Relaxed structures: Fr5HF4

Films of Fr5HF4 with (001) faces were cut to different thicknesses. Each has the bulk's composition, and bare surfaces. The in-plane lattice was held at the bulk's, and all atoms relaxed.

Fr5HF4 (I4/m), relaxed in r2SCAN+D4:
{"group": "I4/m", "cell": {"a": 9.785, "c": 6.189}, "sites": [["F", "8h", 0.1029, 0.7001, 0], ["Fr", "2a", 0, 0, 0], ["Fr", "8h", 0.104, 0.6938, 0.5], ["H", "2b", 0, 0, 0.5]]}

The (001) surface of Fr5HF4 (I4/m), 6.1 Å film, relaxed in HSE06:
20
Lattice="9.9048 0 0 0 9.9048 0 0 0 16.0702" pbc="T T F"
Fr 3.046 1.039 6.437
Fr 8.866 3.046 6.437
Fr 1.039 6.859 6.437
Fr 6.859 8.866 6.437
H 0 0 6.505
Fr 4.952 4.952 6.503
F 5.96 2.011 6.724
F 2.011 3.945 6.724
F 7.894 5.96 6.724
F 3.945 7.894 6.724
F 2.941 1.007 9.346
F 8.898 2.941 9.346
F 1.007 6.964 9.346
F 6.964 8.898 9.346
Fr 0 0 9.567
Fr 5.992 1.906 9.633
Fr 1.906 3.913 9.633
H 4.952 4.952 9.565
Fr 7.999 5.992 9.633
Fr 3.913 7.999 9.633

The (001) surface of Fr5HF4 (I4/m), 6.1 Å film, relaxed in PBEsol:
20
Lattice="9.7024 0 0 0 9.7024 0 0 0 16.0702" pbc="T T F"
Fr 2.982 1.01 6.462
Fr 8.692 2.982 6.462
Fr 4.851 4.851 6.517
Fr 1.01 6.721 6.462
Fr 6.721 8.692 6.462
H 0 0 6.564
F 5.845 1.967 6.748
F 1.967 3.857 6.748
F 7.735 5.845 6.748
F 3.857 7.735 6.748
F 2.884 0.994 9.322
F 8.708 2.884 9.322
F 0.994 6.818 9.322
F 6.818 8.708 9.322
H 4.851 4.851 9.506
Fr 0 0 9.554
Fr 5.861 1.869 9.608
Fr 1.869 3.841 9.608
Fr 7.833 5.861 9.608
Fr 3.841 7.833 9.608

The (001) surface of Fr5HF4 (I4/m), 6.1 Å film, relaxed in r2SCAN:
20
Lattice="9.8262 0 0 0 9.8262 0 0 0 16.0702" pbc="T T F"
Fr 3.033 1.027 6.442
Fr 8.799 3.033 6.442
Fr 1.027 6.794 6.442
Fr 6.794 8.799 6.442
H 0 0 6.489
Fr 4.913 4.913 6.506
F 5.924 1.997 6.724
F 1.997 3.903 6.724
F 7.829 5.924 6.724
F 3.903 7.829 6.724
F 2.916 1.01 9.346
F 8.816 2.916 9.346
F 1.01 6.91 9.346
F 6.91 8.816 9.346
Fr 0 0 9.564
Fr 5.94 1.881 9.628
Fr 1.881 3.886 9.628
H 4.913 4.913 9.581
Fr 7.946 5.94 9.628
Fr 3.886 7.946 9.628

The (001) surface of Fr5HF4 (I4/m), 6.1 Å film, relaxed in r2SCAN+D4:
20
Lattice="9.7856 0 0 0 9.7856 0 0 0 16.0702" pbc="T T F"
Fr 3.019 1.023 6.438
Fr 8.762 3.019 6.438
Fr 1.023 6.766 6.438
Fr 6.766 8.762 6.438
H 0 0 6.493
Fr 4.893 4.893 6.505
F 5.899 1.987 6.727
F 1.987 3.886 6.727
F 7.798 5.899 6.727
F 3.886 7.798 6.727
F 2.905 1.007 9.343
F 8.779 2.905 9.343
F 1.007 6.88 9.343
F 6.88 8.779 9.343
Fr 0 0 9.566
Fr 5.916 1.873 9.632
Fr 1.873 3.869 9.632
H 4.893 4.893 9.577
Fr 7.912 5.916 9.632
Fr 3.869 7.912 9.632

The (001) surface of Fr5HF4 (I4/m), 9.2 Å film, relaxed in HSE06:
30
Lattice="9.9048 0 0 0 9.9048 0 0 0 19.1403" pbc="T T F"
H 0 0 6.4
Fr 4.952 4.952 6.392
Fr 3.044 1.036 6.466
Fr 8.869 3.044 6.466
Fr 1.036 6.86 6.466
Fr 6.86 8.869 6.466
F 5.963 2.006 6.563
F 2.006 3.942 6.563
F 7.899 5.963 6.563
F 3.942 7.899 6.563
Fr 0 0 9.57
F 2.951 1.005 9.57
Fr 5.976 1.934 9.57
F 8.9 2.951 9.57
Fr 1.934 3.929 9.57
H 4.952 4.952 9.57
Fr 7.971 5.976 9.57
F 1.005 6.954 9.57
Fr 3.929 7.971 9.57
F 6.954 8.9 9.57
F 5.963 2.006 12.577
F 2.006 3.942 12.577
F 7.899 5.963 12.577
F 3.942 7.899 12.577
H 0 0 12.74
Fr 3.044 1.036 12.675
Fr 8.869 3.044 12.675
Fr 4.952 4.952 12.749
Fr 1.036 6.86 12.675
Fr 6.86 8.869 12.675

The (001) surface of Fr5HF4 (I4/m), 9.2 Å film, relaxed in PBEsol:
30
Lattice="9.7024 0 0 0 9.7024 0 0 0 19.1403" pbc="T T F"
H 0 0 6.468
Fr 2.98 1.007 6.513
Fr 8.696 2.98 6.513
Fr 4.851 4.851 6.476
Fr 1.007 6.723 6.513
Fr 6.723 8.696 6.513
F 5.849 1.958 6.612
F 1.958 3.853 6.612
F 7.745 5.849 6.612
F 3.853 7.745 6.612
Fr 0 0 9.57
F 2.9 0.991 9.57
Fr 5.854 1.891 9.57
F 8.712 2.9 9.57
Fr 1.891 3.848 9.57
H 4.851 4.851 9.57
Fr 7.811 5.854 9.57
F 0.991 6.803 9.57
Fr 3.848 7.811 9.57
F 6.803 8.712 9.57
F 5.849 1.958 12.529
F 1.958 3.853 12.529
F 7.745 5.849 12.529
F 3.853 7.745 12.529
Fr 2.98 1.007 12.628
Fr 8.696 2.98 12.628
Fr 1.007 6.723 12.628
Fr 6.723 8.696 12.628
H 0 0 12.673
Fr 4.851 4.851 12.664

The (001) surface of Fr5HF4 (I4/m), 9.2 Å film, relaxed in r2SCAN:
30
Lattice="9.8262 0 0 0 9.8262 0 0 0 19.1403" pbc="T T F"
H 0 0 6.387
Fr 4.913 4.913 6.412
Fr 3.031 1.024 6.493
Fr 8.803 3.031 6.493
Fr 1.024 6.795 6.493
Fr 6.795 8.803 6.493
F 5.926 1.991 6.577
F 1.991 3.9 6.577
F 7.835 5.926 6.577
F 3.9 7.835 6.577
Fr 0 0 9.57
F 2.926 1.002 9.57
Fr 5.927 1.912 9.57
F 8.824 2.926 9.57
Fr 1.912 3.899 9.57
H 4.913 4.913 9.57
Fr 7.915 5.927 9.57
F 1.002 6.9 9.57
Fr 3.899 7.915 9.57
F 6.9 8.824 9.57
Fr 3.031 1.024 12.647
F 5.926 1.991 12.564
Fr 8.803 3.031 12.647
F 1.991 3.9 12.564
F 7.835 5.926 12.564
Fr 1.024 6.795 12.647
F 3.9 7.835 12.564
Fr 6.795 8.803 12.647
Fr 4.913 4.913 12.729
H 0 0 12.754

The (001) surface of Fr5HF4 (I4/m), 9.2 Å film, relaxed in r2SCAN+D4:
30
Lattice="9.7856 0 0 0 9.7856 0 0 0 19.1403" pbc="T T F"
H 0 0 6.393
Fr 4.893 4.893 6.415
Fr 3.016 1.019 6.494
Fr 8.766 3.016 6.494
Fr 1.019 6.77 6.494
Fr 6.77 8.766 6.494
F 5.901 1.982 6.579
F 1.982 3.884 6.579
F 7.803 5.901 6.579
F 3.884 7.803 6.579
Fr 0 0 9.57
F 2.915 0.998 9.57
Fr 5.902 1.905 9.57
F 8.787 2.915 9.57
Fr 1.905 3.883 9.57
H 4.893 4.893 9.57
Fr 7.881 5.902 9.57
F 0.998 6.87 9.57
Fr 3.883 7.881 9.57
F 6.87 8.787 9.57
Fr 3.016 1.019 12.646
F 5.901 1.982 12.562
Fr 8.766 3.016 12.646
F 1.982 3.884 12.562
F 7.803 5.901 12.562
Fr 1.019 6.77 12.646
F 3.884 7.803 12.562
Fr 6.77 8.766 12.646
H 0 0 12.748
Fr 4.893 4.893 12.725

The (001) surface of Fr5HF4 (I4/m), 12.3 Å film, relaxed in HSE06:
40
Lattice="9.9048 0 0 0 9.9048 0 0 0 22.2105" pbc="T T F"
H 0 0 6.345
Fr 3.047 1.04 6.41
Fr 8.865 3.047 6.41
Fr 4.952 4.952 6.372
Fr 1.04 6.858 6.41
Fr 6.858 8.865 6.41
F 5.961 2.008 6.594
F 2.008 3.943 6.594
F 7.897 5.961 6.594
F 3.943 7.897 6.594
F 2.956 1.006 9.433
F 8.899 2.956 9.433
F 1.006 6.949 9.433
F 6.949 8.899 9.433
Fr 0 0 9.498
H 4.952 4.952 9.474
Fr 5.979 1.931 9.57
Fr 1.931 3.926 9.57
Fr 7.974 5.979 9.57
Fr 3.926 7.974 9.57
Fr 3.021 1.026 12.64
Fr 8.878 3.021 12.64
Fr 1.026 6.884 12.64
Fr 6.884 8.878 12.64
H 0 0 12.736
Fr 4.952 4.952 12.712
F 5.958 1.997 12.777
F 1.997 3.947 12.777
F 7.908 5.958 12.777
F 3.947 7.908 12.777
F 2.944 1.009 15.617
F 8.896 2.944 15.617
F 1.009 6.961 15.617
F 6.961 8.896 15.617
Fr 0 0 15.839
Fr 5.993 1.905 15.8
Fr 1.905 3.912 15.8
Fr 8 5.993 15.8
Fr 3.912 8 15.8
H 4.952 4.952 15.865

The (001) surface of Fr5HF4 (I4/m), 12.3 Å film, relaxed in PBEsol:
40
Lattice="9.7024 0 0 0 9.7024 0 0 0 22.2105" pbc="T T F"
H 0 0 6.465
Fr 2.984 1.009 6.505
Fr 8.694 2.984 6.505
Fr 4.851 4.851 6.464
Fr 1.009 6.718 6.505
Fr 6.718 8.694 6.505
F 5.85 1.963 6.688
F 1.963 3.853 6.688
F 7.739 5.85 6.688
F 3.853 7.739 6.688
F 2.894 0.989 9.463
F 8.714 2.894 9.463
H 4.851 4.851 9.478
F 0.989 6.809 9.463
F 6.809 8.714 9.463
Fr 0 0 9.554
Fr 5.85 1.895 9.613
Fr 1.895 3.853 9.613
Fr 7.808 5.85 9.613
Fr 3.853 7.808 9.613
Fr 2.956 0.998 12.598
Fr 8.704 2.956 12.598
Fr 0.998 6.746 12.598
Fr 6.746 8.704 12.598
H 0 0 12.733
F 5.84 1.957 12.747
F 1.957 3.862 12.747
Fr 4.851 4.851 12.656
F 7.745 5.84 12.747
F 3.862 7.745 12.747
F 2.888 0.998 15.522
F 8.704 2.888 15.522
F 0.998 6.814 15.522
F 6.814 8.704 15.522
Fr 0 0 15.747
Fr 5.86 1.867 15.706
Fr 1.867 3.842 15.706
H 4.851 4.851 15.745
Fr 7.835 5.86 15.706
Fr 3.842 7.835 15.706

The (001) surface of Fr5HF4 (I4/m), 12.3 Å film, relaxed in r2SCAN:
40
Lattice="9.8262 0 0 0 9.8262 0 0 0 22.2105" pbc="T T F"
H 0 0 6.354
Fr 4.913 4.913 6.389
Fr 3.034 1.025 6.452
Fr 8.801 3.034 6.452
Fr 1.025 6.792 6.452
Fr 6.792 8.801 6.452
F 5.928 1.993 6.626
F 1.993 3.898 6.626
F 7.833 5.928 6.626
F 3.898 7.833 6.626
Fr 0 0 9.517
F 2.931 1.004 9.454
F 8.822 2.931 9.454
H 4.913 4.913 9.473
F 1.004 6.895 9.454
F 6.895 8.822 9.454
Fr 5.928 1.91 9.593
Fr 1.91 3.898 9.593
Fr 7.916 5.928 9.593
Fr 3.898 7.916 9.593
Fr 3.003 1.015 12.618
Fr 8.811 3.003 12.618
Fr 1.015 6.823 12.618
Fr 6.823 8.811 12.618
H 0 0 12.738
Fr 4.913 4.913 12.693
F 5.918 1.982 12.757
F 1.982 3.909 12.757
F 7.844 5.918 12.757
F 3.909 7.844 12.757
F 2.92 1.015 15.585
F 8.812 2.92 15.585
F 1.015 6.906 15.585
F 6.906 8.812 15.585
Fr 0 0 15.821
Fr 5.938 1.879 15.759
Fr 1.879 3.888 15.759
Fr 7.947 5.938 15.759
Fr 3.888 7.947 15.759
H 4.913 4.913 15.857

The (001) surface of Fr5HF4 (I4/m), 12.3 Å film, relaxed in r2SCAN+D4:
40
Lattice="9.7856 0 0 0 9.7856 0 0 0 22.2105" pbc="T T F"
H 0 0 6.364
Fr 4.893 4.893 6.399
Fr 3.02 1.02 6.457
Fr 8.766 3.02 6.457
Fr 1.02 6.766 6.457
Fr 6.766 8.766 6.457
F 5.904 1.984 6.633
F 1.984 3.882 6.633
F 7.802 5.904 6.633
F 3.882 7.802 6.633
Fr 0 0 9.52
F 2.919 1.001 9.456
F 8.785 2.919 9.456
H 4.893 4.893 9.476
F 1.001 6.866 9.456
F 6.866 8.785 9.456
Fr 5.903 1.903 9.596
Fr 1.903 3.882 9.596
Fr 7.883 5.903 9.596
Fr 3.882 7.883 9.596
Fr 2.99 1.011 12.614
Fr 8.775 2.99 12.614
Fr 1.011 6.796 12.614
Fr 6.796 8.775 12.614
H 0 0 12.734
Fr 4.893 4.893 12.69
F 5.893 1.974 12.755
F 1.974 3.892 12.755
F 7.812 5.893 12.755
F 3.892 7.812 12.755
F 2.909 1.011 15.577
F 8.775 2.909 15.577
F 1.011 6.877 15.577
F 6.877 8.775 15.577
Fr 0 0 15.812
Fr 5.913 1.873 15.754
Fr 1.873 3.873 15.754
H 4.893 4.893 15.846
Fr 7.913 5.913 15.754
Fr 3.873 7.913 15.754
